Relaxed crystal structures

HgZn6Ge7F42 (R-3), relaxed in r2SCAN:
{"group": "R-3", "cell": {"a": 13.163, "c": 13.429}, "sites": [["Hg", "3a", 0, 0, 0], ["Zn", "18f", 0.283, 0.8547, -0.0016], ["Ge", "3b", 0, 0, 0.5], ["Ge", "18f", 0.1976, 0.2437, 0.1711], ["F", "18f", 0.1547, 0.1141, 0.0992], ["F", "18f", 0.4192, 0.9603, 0.0875], ["F", "18f", 0.7092, 0.8307, 0.0878], ["F", "18f", 0.9901, 0.6723, 0.0944], ["F", "18f", 0.2794, 0.5384, 0.0886], ["F", "18f", 0.5661, 0.3997, 0.0875], ["F", "18f", 0.8609, 0.2553, 0.0792]]}

ZnGeBr6 (C2/c), relaxed in r2SCAN:
{"group": "I2/a", "cell": {"a": 6.226, "b": 17.16, "c": 11.09, "beta": 87.95}, "sites": [["Zn", "4e", 0.25, 0.0014, 0], ["Ge", "4e", 0.25, 0.3349, 0], ["Br", "8f", -0.0106, 0.0754, 0.1208], ["Br", "8f", 0.0443, 0.4119, 0.1264], ["Br", "8f", 0.0309, 0.2585, -0.1108]]}

Cs2ZnGeS4 (C2), relaxed in r2SCAN:
{"group": "C2", "cell": {"a": 7.473, "b": 12.3, "c": 5.95, "beta": 113.05}, "sites": [["Zn", "2a", 0, 0, 0], ["Ge", "2b", 0, 0.0066, 0.5], ["Cs", "2a", 0, 0.359, 0], ["Cs", "2b", 0, 0.6469, 0.5], ["S", "4c", 0.1785, 0.1038, 0.826], ["S", "4c", 0.1797, 0.9044, 0.3603]]}

ZnGeI4 (Cmcm), relaxed in r2SCAN:
{"group": "Cmcm", "cell": {"a": 8.345, "b": 12.094, "c": 8.758}, "sites": [["Ge", "4a", 0, 0, 0], ["Zn", "4c", 0, 0.3466, 0.25], ["I", "8f", 0, 0.2478, -0.0071], ["I", "8g", 0.2456, 0.4982, 0.25]]}

Cs2ZnGeSe4 (C2), relaxed in r2SCAN:
{"group": "C2", "cell": {"a": 7.72, "b": 12.642, "c": 6.226, "beta": 113.63}, "sites": [["Zn", "2a", 0, 0, 0], ["Ge", "2b", 0, 0.0057, 0.5], ["Cs", "2a", 0, 0.362, 0], ["Cs", "2b", 0, 0.6423, 0.5], ["Se", "4c", 0.184, 0.1078, 0.8318], ["Se", "4c", 0.1834, 0.8984, 0.3603]]}

ZnGeI2Br4 (C2/c), relaxed in r2SCAN:
{"group": "I2/a", "cell": {"a": 6.546, "b": 18.001, "c": 11.403, "beta": 85.44}, "sites": [["Zn", "4e", 0.25, 0.0007, 0], ["Ge", "4e", 0.25, 0.3347, 0], ["I", "8f", -0.0199, 0.0796, 0.1298], ["Br", "8f", 0.0512, 0.4083, 0.1264], ["Br", "8f", 0.0438, 0.2617, -0.1041]]}
